Relaxed surfaces of KBe4AlAsP3 (Imm2)

Miller indices refer to the conventional cell with roughly a = 3.7 Å, b = 3.7 Å, c = 24.9 Å. A slab's termination, or an adsorbate's site, needn't be the most stable one. Unless it was free, the lattice is the bulk crystal's, which may come from another functional.

A (001) slab (2 Al, 2 As, 8 Be, 2 K and 6 P atoms), relaxed in r2SCAN+rVV10 with the first 6 atoms held:
20
Lattice="5.214 0 0 0.0133 5.214 0 0 0 28.017" pbc="T T F"
P 0 0 12.606
P 2.614 2.607 12.606
Al 3.914 1.304 14.084
Al 1.313 3.911 14.084
P 2.607 0 15.558
P 0.007 2.607 15.558
K 0 0 8.187
As 2.607 0 9.967
As 0.007 2.607 9.962
Be 3.883 1.338 11.12
Be 1.344 3.876 11.12
Be 1.309 1.308 11.331
Be 3.918 3.906 11.331
Be 1.308 1.301 16.838
Be 3.92 3.913 16.838
Be 3.874 1.262 17.064
Be 1.353 3.952 17.064
P 0 0 18.099
P 2.614 2.607 18.096
K 0.007 2.607 19.85

A (001) slab (1 Al, 1 As, 4 Be, 1 K and 3 P atoms), relaxed in r2SCAN+rVV10 with the first 4 atoms held:
10
Lattice="3.6822 0 0 0 3.6916 0 0 0 25.8338" pbc="T T F"
Al 0 1.846 11.901
P 0 0 13.375
Be 1.841 0 14.652
Be 0 1.846 14.873
As 0 0 7.705
Be 0 1.846 8.815
Be 1.841 0 9.201
P 1.841 1.846 10.47
P 1.841 1.846 15.949
K 0 0 17.803
